Relaxed structures from a DFT study of Ca on Ta's site in Ta2O5 (C2/c)

They can include metastable forms and reference structures, such as a clean host or a free molecule. Learned potentials proposed many of the starting structures, and made any amorphous part.

A periodic cell (CaO50Ta19, charge -2, net moment 1 μB), relaxed in DD-RSH-CAM:
70
Lattice="6.4114 -7.3006 0.0282 -7.7548 -2.4335 5.341 -5.068 -7.3006 -5.3974" pbc="T T T"
Ta -0.78 -13.435 -4.129
O -5.676 -7.002 -4.056
Ta -3.614 -10.925 -3.986
Ca -3.676 -6.206 -3.883
O -1.767 -10.071 -3.396
O -1.846 -14.937 -3.324
O 2.028 -11.73 -2.78
O -4.237 -9.427 -2.824
O -0.793 -12.409 -2.561
O -7.202 -9.976 -2.594
O -0.822 -7.555 -2.601
O -3.271 -11.759 -2.061
O 3.157 -9.359 -1.987
O -3.255 -6.997 -1.794
Ta -1.392 -10.946 -1.459
Ta -7.842 -8.508 -1.477
Ta -4.248 -13.296 -1.355
O -6.053 -12.751 -1.354
Ta -1.484 -6.082 -1.437
O 0.33 -10.214 -1.271
O -6.076 -7.849 -1.329
O 0.329 -5.441 -1.308
Ta 2.124 -10.919 -1.249
Ta -4.277 -8.515 -1.238
Ta 2.096 -6.069 -1.239
O -8.808 -11.887 -0.77
O -2.555 -14.3 -0.672
O -2.445 -9.404 -0.665
O 3.925 -6.957 -0.668
O -2.457 -4.52 -0.658
O -5.005 -14.896 -0.456
O 1.451 -2.717 -0.161
O -4.918 -10.007 -0.112
O 1.485 -7.586 -0.127
O -4.93 -5.115 -0.124
O -7.847 -14.374 0.084
O -1.479 -11.921 0.069
O -7.839 -9.468 0.065
O -1.476 -2.193 0.08
O -1.426 -7.034 0.15
O -10.219 -10.25 0.49
O -3.962 -12.513 0.652
O -3.958 -7.649 0.71
O 2.384 -5.17 0.651
O -3.934 -2.734 0.734
Ta -8.545 -10.956 1.19
Ta -2.109 -8.524 1.226
Ta -8.564 -6.089 1.248
Ta -2.138 -3.658 1.248
O -6.724 -11.615 1.284
O -6.752 -6.721 1.299
Ta -4.969 -10.972 1.44
O -0.331 -9.184 1.383
Ta -4.973 -6.083 1.414
O -0.337 -4.266 1.373
Ta 1.446 -8.507 1.451
O -3.121 -10.051 2.013
O -3.089 -5.21 1.988
O -9.41 -7.555 2.094
O -5.631 -9.476 2.549
O 0.822 -6.929 2.474
O -5.563 -4.629 2.549
O -8.525 -5.05 2.744
O -2.128 -7.576 2.79
O -4.615 -6.98 3.347
O -4.639 -2.08 3.338
Ta -2.782 -10.907 3.94
Ta -2.785 -6.121 3.934
O -0.987 -10.277 4.035
Ta -5.621 -3.623 4.109
